Relaxed structures from a DFT study of Sn on Si's site at the 90° Shockley partial in Si (Fd-3m)

They can include metastable forms and reference structures, such as a clean host or a free molecule. Learned potentials proposed many of the starting structures, and made any amorphous part.

The defect in the dipole's cell (Si575Sn), relaxed in r2SCAN:
576
Lattice="18.8602 -18.9094 0.0129 21.0645 18.9094 -0.0214 0 0 15.3992" pbc="T T T"
Si 19.642 -16.15 0.018
Si 21.829 -15.35 0.019
Si 15.073 -12.996 0.015
Si 21.737 -12.994 0.014
Si 17.294 -12.202 0.017
Si 23.92 -12.168 0.012
Si 10.55 -9.865 0.018
Si 17.263 -9.836 0.013
Si 23.892 -9.829 0.008
Si 19.488 -9.052 0.012
Si 19.519 -6.692 0.012
Si 26.11 -6.721 0
Si 28.317 -5.967 0.022
Si 8.26 -5.883 0.011
Si 15.07 -5.896 0.006
Si 21.747 -5.903 0.009
Si 28.342 -3.633 0.029
Si 15.168 -3.53 0.005
Si 21.852 -3.544 0.01
Si 3.681 -2.756 0.019
Si 17.441 -2.757 0.006
Si 24.088 -2.754 0.001
Si 17.737 -0.407 0.014
Si 1.088 0.397 0.028
Si 19.975 0.398 -0.004
Si 20.259 2.747 0.008
Si 34.013 2.705 0.016
Si 7.342 2.79 0.001
Si 13.745 2.894 0.017
Si 29.331 3.432 0.037
Si 22.509 3.544 0.008
Si 36.224 3.548 0.004
Si 15.954 3.605 0.008
Si 29.362 5.832 0.021
Si 16.016 5.939 0.009
Si 22.617 5.902 0.005
Si 31.611 6.643 0.001
Si 18.226 6.711 0.004
Si 24.862 6.678 0.009
Si 24.892 9.046 0.004
Si 11.644 9.062 -0.01
Si 18.248 9.057 0.005
Si 13.85 9.824 0.024
Si 27.127 9.831 0.015
Si 20.456 9.85 -0.001
Si 20.422 12.206 -0.004
Si 27.103 12.206 0.002
Si 16.02 12.944 -0.015
Si 22.631 12.996 -0.005
Si 22.538 15.355 -0.008
Si 18.106 16.138 -0.015
Si 30.564 -3.007 0.122
Si 3.353 -0.397 0.08
Si 7.632 0.427 0.071
Si 13.827 12.158 0.055
Si 13.349 0.612 0.263
Sn 31.094 -0.568 0.648
Si 11.136 0.616 1.254
Si 33.47 -0.599 1.726
Si 11.72 -3.424 1.806
Si 10.58 2.867 1.76
Si 16.326 -16.145 1.941
Si 18.527 -15.344 1.943
Si 18.424 -12.988 1.939
Si 25.025 -12.961 1.923
Si 13.897 -12.255 1.939
Si 20.631 -12.198 1.937
Si 13.893 -9.863 1.931
Si 20.597 -9.842 1.934
Si 27.187 -9.822 1.907
Si 16.133 -9.062 1.94
Si 29.405 -9.098 1.927
Si 9.431 -9.04 1.944
Si 22.805 -9.044 1.935
Si 29.401 -6.779 1.935
Si 16.166 -6.686 1.942
Si 22.832 -6.693 1.934
Si 9.435 -6.636 1.931
Si 18.413 -5.908 1.938
Si 25.047 -5.912 1.927
Si 11.687 -5.823 1.869
Si 25.137 -3.558 1.931
Si 4.835 -3.533 1.948
Si 18.517 -3.544 1.941
Si 33.762 -2.905 1.935
Si 20.768 -2.752 1.931
Si 14.057 -2.701 1.909
Si 21.043 -0.4 1.914
Si 27.569 -0.418 1.908
Si 23.315 0.389 1.867
Si 37.715 0.404 1.911
Si 23.62 2.739 1.921
Si 4.077 2.76 1.933
Si 16.967 2.755 1.937
Si 32.73 3.38 1.938
Si 19.193 3.546 1.934
Si 25.914 3.489 1.918
Si 6.228 3.607 1.905
Si 12.713 3.73 1.921
Si 32.72 5.798 1.925
Si 19.297 5.901 1.929
Si 25.988 5.867 1.923
Si 12.736 6.037 1.93
Si 14.951 6.738 1.934
Si 21.521 6.698 1.929
Si 8.343 6.765 1.862
Si 28.266 9.032 1.938
Si 14.955 9.065 1.944
Si 21.555 9.058 1.927
Si 17.153 9.848 1.928
Si 23.78 9.847 1.926
Si 17.117 12.191 1.925
Si 23.755 12.212 1.923
Si 19.309 12.99 1.921
Si 25.979 13.01 1.926
Si 19.211 15.341 1.912
Si 21.398 16.144 1.915
Si 21.086 18.503 1.924
Si 31.599 -6.021 2.029
Si 27.354 -2.785 1.96
Si 7.059 -2.706 1.956
Si 14.529 -0.373 2.009
Si 4.483 0.414 2
Si 16.746 0.401 1.961
Si 28.249 6.633 1.961
Si 31.581 -3.698 2.088
Si 6.795 -0.339 2.107
Si 30.36 2.694 2.055
Si 29.691 0.443 2.465
Si 11.235 -0.342 3.462
Si 34.314 0.354 3.723
Si 9.47 3.683 3.695
Si 26.09 -9.07 3.839
Si 12.777 -9.03 3.848
Si 12.792 -6.631 3.825
Si 10.66 -2.648 3.754
Si 24.267 -0.406 3.839
Si 36.603 -0.413 3.803
Si 1.108 0.405 3.845
Si 26.477 0.37 3.8
Si 33.995 2.713 3.836
Si 13.686 2.782 3.827
Si 22.521 3.541 3.846
Si 36.218 3.538 3.838
Si 22.628 5.905 3.848
Si 9.451 6.007 3.764
Si 24.874 6.685 3.844
Si 18.238 9.038 3.849
Si 24.91 9.061 3.846
Si 20.413 12.195 3.847
Si 27.146 12.255 3.846
Si 22.62 12.986 3.845
Si 22.52 15.343 3.84
Si 18.112 16.143 3.84
Si 19.65 -16.146 3.868
Si 21.835 -15.342 3.87
Si 15.068 -13.007 3.859
Si 21.736 -12.992 3.862
Si 17.291 -12.212 3.862
Si 23.928 -12.195 3.857
Si 10.548 -9.868 3.865
Si 23.89 -9.852 3.856
Si 17.263 -9.848 3.859
Si 19.488 -9.061 3.859
Si 19.519 -6.702 3.858
Si 26.092 -6.743 3.85
Si 28.307 -6.039 3.854
Si 15.054 -5.87 3.864
Si 21.742 -5.907 3.857
Si 8.322 -5.803 3.864
Si 28.326 -3.731 3.866
Si 21.843 -3.552 3.854
Si 34.824 -3.624 3.883
Si 15.127 -3.493 3.87
Si 8.311 -3.388 3.854
Si 3.656 -2.765 3.864
Si 24.067 -2.762 3.852
Si 17.42 -2.744 3.867
Si 3.339 -0.405 3.869
Si 17.72 -0.394 3.922
Si 13.431 0.425 3.901
Si 19.99 0.396 3.872
Si 20.271 2.748 3.855
Si 26.978 2.701 3.885
Si 7.297 2.892 3.856
Si 15.902 3.553 3.857
Si 29.348 5.849 3.93
Si 15.994 5.904 3.858
Si 31.608 6.639 3.858
Si 18.209 6.688 3.852
Si 11.644 6.771 3.852
Si 11.639 9.089 3.859
Si 13.859 9.807 3.88
Si 20.445 9.839 3.851
Si 27.149 9.863 3.855
Si 13.846 12.127 3.914
Si 16.024 12.946 3.866
Si 30.456 -2.857 4.016
Si 29.309 3.46 3.999
Si 7.707 0.603 4.122
Si 29.876 -0.616 4.585
Si 9.91 0.607 5.123
Si 27.661 -0.619 5.546
Si 10.447 2.851 5.627
Si 11.71 -3.434 5.739
Si 33.418 -0.433 5.72
Si 37.723 0.399 5.716
Si 8.358 6.748 5.714
Si 21.121 18.511 5.749
Si 16.306 -16.154 5.788
Si 18.513 -15.355 5.793
Si 18.415 -12.997 5.79
Si 25.025 -12.944 5.796
Si 13.942 -12.205 5.784
Si 20.624 -12.208 5.789
Si 20.587 -9.853 5.786
Si 13.915 -9.829 5.771
Si 27.195 -9.829 5.759
Si 22.795 -9.062 5.78
Si 29.4 -9.066 5.793
Si 9.429 -9.044 5.791
Si 16.15 -9.048 5.782
Si 16.179 -6.681 5.779
Si 22.813 -6.717 5.782
Si 29.397 -6.743 5.8
Si 9.434 -6.644 5.786
Si 31.601 -6 5.838
Si 18.423 -5.907 5.782
Si 25.023 -5.948 5.776
Si 11.681 -5.831 5.763
Si 25.079 -3.614 5.781
Si 4.82 -3.55 5.779
Si 18.528 -3.548 5.78
Si 27.287 -2.905 5.772
Si 20.776 -2.753 5.781
Si 33.706 -2.797 5.78
Si 7.029 -2.708 5.77
Si 14.017 -2.696 5.818
Si 21.047 -0.402 5.796
Si 4.324 0.409 5.82
Si 16.587 0.406 5.846
Si 23.278 0.406 5.781
Si 16.954 2.747 5.784
Si 4.083 2.773 5.782
Si 23.591 2.754 5.784
Si 19.188 3.539 5.777
Si 25.865 3.532 5.785
Si 32.862 3.513 5.791
Si 6.239 3.63 5.8
Si 12.66 3.582 5.754
Si 12.705 5.926 5.762
Si 19.295 5.898 5.777
Si 25.968 5.899 5.783
Si 32.785 5.885 5.778
Si 14.918 6.69 5.785
Si 21.522 6.689 5.774
Si 28.22 6.683 5.819
Si 14.94 9.028 5.8
Si 21.555 9.049 5.773
Si 28.254 9.063 5.792
Si 17.147 9.812 5.778
Si 23.78 9.835 5.772
Si 17.125 12.152 5.775
Si 23.751 12.2 5.767
Si 19.308 12.986 5.772
Si 25.971 12.996 5.769
Si 19.221 15.343 5.766
Si 21.408 16.146 5.768
Si 31.577 -3.675 5.884
Si 6.531 -0.374 5.882
Si 14.265 -0.335 5.947
Si 30.636 2.69 5.89
Si 31.235 0.38 6.185
Si 9.817 -0.373 7.308
Si 26.742 0.335 7.545
Si 10.409 -2.681 7.596
Si 24.429 -0.41 7.644
Si 34.52 0.368 7.607
Si 9.467 3.675 7.587
Si 9.443 5.998 7.64
Si 19.648 -16.148 7.718
Si 21.834 -15.346 7.718
Si 15.073 -12.996 7.715
Si 21.741 -12.99 7.713
Si 17.294 -12.202 7.716
Si 23.925 -12.161 7.712
Si 10.548 -9.862 7.717
Si 17.262 -9.837 7.713
Si 23.9 -9.819 7.708
Si 12.785 -9.051 7.698
Si 19.488 -9.053 7.711
Si 26.107 -9.039 7.685
Si 12.814 -6.666 7.675
Si 19.517 -6.693 7.712
Si 26.127 -6.699 7.7
Si 8.259 -5.881 7.71
Si 15.069 -5.896 7.706
Si 21.744 -5.903 7.708
Si 28.34 -5.933 7.721
Si 28.384 -3.587 7.729
Si 34.81 -3.634 7.682
Si 8.187 -3.509 7.698
Si 15.166 -3.53 7.705
Si 21.846 -3.544 7.71
Si 3.684 -2.756 7.72
Si 17.439 -2.757 7.706
Si 24.079 -2.754 7.702
Si 17.732 -0.407 7.716
Si 36.732 -0.411 7.662
Si 1.1 0.399 7.731
Si 19.968 0.399 7.7
Si 20.255 2.748 7.708
Si 27.017 2.695 7.668
Si 34.019 2.705 7.716
Si 7.342 2.791 7.7
Si 13.745 2.893 7.716
Si 29.327 3.438 7.743
Si 22.504 3.545 7.709
Si 36.229 3.549 7.705
Si 15.955 3.601 7.707
Si 29.358 5.836 7.721
Si 16.018 5.934 7.708
Si 22.614 5.904 7.706
Si 31.608 6.646 7.701
Si 11.648 6.739 7.681
Si 18.228 6.708 7.704
Si 24.858 6.682 7.709
Si 24.891 9.049 7.704
Si 11.645 9.061 7.688
Si 18.25 9.054 7.706
Si 13.85 9.823 7.721
Si 20.457 9.848 7.699
Si 27.123 9.84 7.716
Si 20.425 12.203 7.696
Si 27.101 12.212 7.702
Si 16.022 12.94 7.687
Si 22.633 12.995 7.695
Si 22.541 15.353 7.692
Si 18.107 16.133 7.687
Si 30.599 -2.852 7.846
Si 3.361 -0.397 7.781
Si 7.634 0.428 7.77
Si 13.828 12.157 7.751
Si 13.349 0.611 7.963
Si 31.143 -0.609 8.359
Si 11.136 0.616 8.954
Si 33.346 -0.606 9.368
Si 11.72 -3.424 9.506
Si 10.58 2.867 9.459
Si 16.332 -16.145 9.64
Si 18.531 -15.343 9.643
Si 18.426 -12.987 9.638
Si 25.026 -12.959 9.622
Si 13.898 -12.255 9.638
Si 20.633 -12.197 9.636
Si 13.893 -9.862 9.63
Si 20.598 -9.842 9.633
Si 27.187 -9.821 9.606
Si 16.133 -9.062 9.639
Si 29.406 -9.099 9.624
Si 9.431 -9.038 9.643
Si 22.806 -9.043 9.634
Si 29.401 -6.78 9.63
Si 16.165 -6.686 9.641
Si 22.833 -6.693 9.632
Si 9.435 -6.634 9.63
Si 18.412 -5.908 9.638
Si 25.048 -5.911 9.625
Si 11.687 -5.822 9.569
Si 25.135 -3.559 9.627
Si 4.836 -3.533 9.649
Si 18.515 -3.544 9.641
Si 33.751 -2.898 9.626
Si 20.765 -2.752 9.632
Si 14.056 -2.701 9.609
Si 21.039 -0.4 9.618
Si 27.59 -0.429 9.576
Si 23.308 0.391 9.571
Si 37.727 0.405 9.606
Si 23.616 2.741 9.621
Si 4.08 2.761 9.633
Si 16.966 2.754 9.639
Si 32.733 3.385 9.63
Si 19.192 3.546 9.636
Si 25.909 3.493 9.616
Si 6.23 3.608 9.604
Si 12.713 3.728 9.621
Si 32.721 5.801 9.621
Si 19.297 5.901 9.631
Si 25.986 5.871 9.622
Si 12.736 6.035 9.629
Si 14.952 6.733 9.631
Si 21.52 6.698 9.63
Si 8.344 6.767 9.561
Si 28.264 9.039 9.636
Si 14.957 9.059 9.639
Si 21.555 9.058 9.628
Si 17.154 9.847 9.628
Si 23.78 9.848 9.627
Si 17.119 12.19 9.626
Si 23.756 12.212 9.624
Si 19.311 12.987 9.621
Si 25.979 13.012 9.628
Si 19.214 15.338 9.612
Si 21.4 16.142 9.614
Si 21.095 18.502 9.621
Si 31.595 -6.017 9.713
Si 27.351 -2.787 9.653
Si 7.06 -2.705 9.656
Si 14.528 -0.374 9.711
Si 4.49 0.415 9.7
Si 16.744 0.4 9.664
Si 30.378 2.649 9.724
Si 28.245 6.642 9.655
Si 31.578 -3.693 9.774
Si 6.8 -0.339 9.806
Si 29.785 0.341 9.987
Si 11.234 -0.342 11.162
Si 34.291 0.341 11.366
Si 9.47 3.682 11.394
Si 26.089 -9.072 11.538
Si 12.777 -9.03 11.547
Si 26.091 -6.745 11.548
Si 12.793 -6.63 11.525
Si 28.306 -6.045 11.55
Si 24.071 -2.76 11.547
Si 10.66 -2.649 11.454
Si 24.293 -0.404 11.527
Si 36.592 -0.416 11.474
Si 1.114 0.406 11.541
Si 26.513 0.368 11.482
Si 33.995 2.706 11.524
Si 13.685 2.782 11.528
Si 22.522 3.541 11.547
Si 36.217 3.535 11.533
Si 22.628 5.905 11.549
Si 9.451 6.006 11.463
Si 24.874 6.685 11.545
Si 24.91 9.061 11.546
Si 20.414 12.195 11.547
Si 27.146 12.254 11.547
Si 22.621 12.986 11.546
Si 22.522 15.342 11.539
Si 18.111 16.144 11.535
Si 19.651 -16.146 11.568
Si 21.836 -15.342 11.569
Si 15.068 -13.009 11.557
Si 21.736 -12.992 11.562
Si 17.291 -12.212 11.56
Si 23.928 -12.195 11.557
Si 10.548 -9.868 11.563
Si 23.89 -9.852 11.555
Si 17.263 -9.848 11.559
Si 19.488 -9.06 11.558
Si 19.52 -6.701 11.556
Si 15.054 -5.87 11.564
Si 21.744 -5.906 11.555
Si 8.323 -5.803 11.565
Si 28.326 -3.738 11.556
Si 21.845 -3.55 11.552
Si 34.817 -3.61 11.58
Si 15.127 -3.493 11.57
Si 8.312 -3.388 11.555
Si 3.657 -2.765 11.564
Si 17.42 -2.743 11.568
Si 3.344 -0.405 11.567
Si 17.721 -0.394 11.624
Si 13.43 0.425 11.602
Si 19.991 0.396 11.576
Si 20.271 2.748 11.557
Si 26.982 2.701 11.576
Si 7.297 2.892 11.556
Si 15.902 3.553 11.558
Si 29.351 5.841 11.606
Si 15.993 5.905 11.559
Si 31.609 6.638 11.554
Si 18.208 6.688 11.553
Si 11.643 6.77 11.55
Si 18.237 9.038 11.55
Si 11.639 9.089 11.556
Si 13.86 9.803 11.57
Si 20.445 9.839 11.552
Si 27.149 9.863 11.556
Si 13.848 12.121 11.595
Si 16.02 12.955 11.56
Si 30.463 -2.881 11.704
Si 29.312 3.45 11.658
Si 7.707 0.603 11.824
Si 29.896 -0.627 12.171
Si 9.909 0.608 12.824
Si 27.703 -0.62 13.223
Si 10.447 2.851 13.328
Si 11.71 -3.435 13.439
Si 33.438 -0.417 13.389
Si 37.718 0.399 13.394
Si 8.357 6.744 13.413
Si 21.117 18.511 13.437
Si 16.303 -16.154 13.484
Si 18.511 -15.356 13.491
Si 18.414 -12.997 13.489
Si 25.023 -12.947 13.495
Si 13.946 -12.2 13.483
Si 20.623 -12.208 13.488
Si 20.587 -9.853 13.486
Si 13.918 -9.826 13.47
Si 27.192 -9.833 13.458
Si 22.794 -9.062 13.479
Si 29.398 -9.071 13.491
Si 9.43 -9.047 13.49
Si 16.153 -9.046 13.481
Si 29.394 -6.75 13.498
Si 16.182 -6.679 13.478
Si 22.814 -6.716 13.481
Si 9.434 -6.646 13.486
Si 31.607 -6.03 13.524
Si 18.426 -5.905 13.481
Si 25.025 -5.947 13.474
Si 11.681 -5.832 13.464
Si 4.819 -3.551 13.48
Si 25.085 -3.611 13.475
Si 18.532 -3.547 13.48
Si 27.295 -2.904 13.462
Si 20.782 -2.751 13.48
Si 33.695 -2.79 13.48
Si 7.029 -2.709 13.471
Si 14.017 -2.696 13.519
Si 21.063 -0.402 13.493
Si 4.322 0.408 13.521
Si 16.587 0.407 13.547
Si 23.301 0.403 13.475
Si 16.954 2.749 13.485
Si 30.632 2.732 13.548
Si 4.081 2.772 13.482
Si 23.599 2.753 13.482
Si 19.189 3.539 13.478
Si 25.872 3.529 13.481
Si 32.869 3.521 13.481
Si 6.238 3.628 13.5
Si 12.659 3.583 13.454
Si 12.704 5.928 13.462
Si 19.295 5.898 13.477
Si 25.972 5.895 13.48
Si 32.791 5.891 13.475
Si 14.916 6.694 13.484
Si 21.523 6.689 13.475
Si 28.227 6.669 13.509
Si 14.938 9.033 13.498
Si 21.555 9.049 13.474
Si 28.257 9.053 13.488
Si 17.145 9.816 13.476
Si 23.78 9.835 13.473
Si 17.121 12.158 13.471
Si 23.751 12.2 13.468
Si 19.306 12.988 13.47
Si 25.972 12.995 13.47
Si 19.218 15.345 13.464
Si 21.406 16.147 13.464
Si 31.584 -3.716 13.56
Si 6.53 -0.374 13.583
Si 14.265 -0.334 13.647
Si 31.257 0.447 13.69
Si 9.816 -0.374 15.009
Si 26.777 0.333 15.24
Si 10.409 -2.682 15.296
Si 24.453 -0.412 15.342
Si 36.744 -0.404 15.347
Si 34.538 0.373 15.296
Si 9.466 3.675 15.287
Si 9.443 5.998 15.341
Si 12.786 -9.052 15.398
Si 26.097 -9.055 15.385
Si 12.814 -6.667 15.375
Si 34.808 -3.629 15.379
Si 8.186 -3.51 15.398
Si 27.023 2.694 15.366
Si 11.647 6.74 15.382
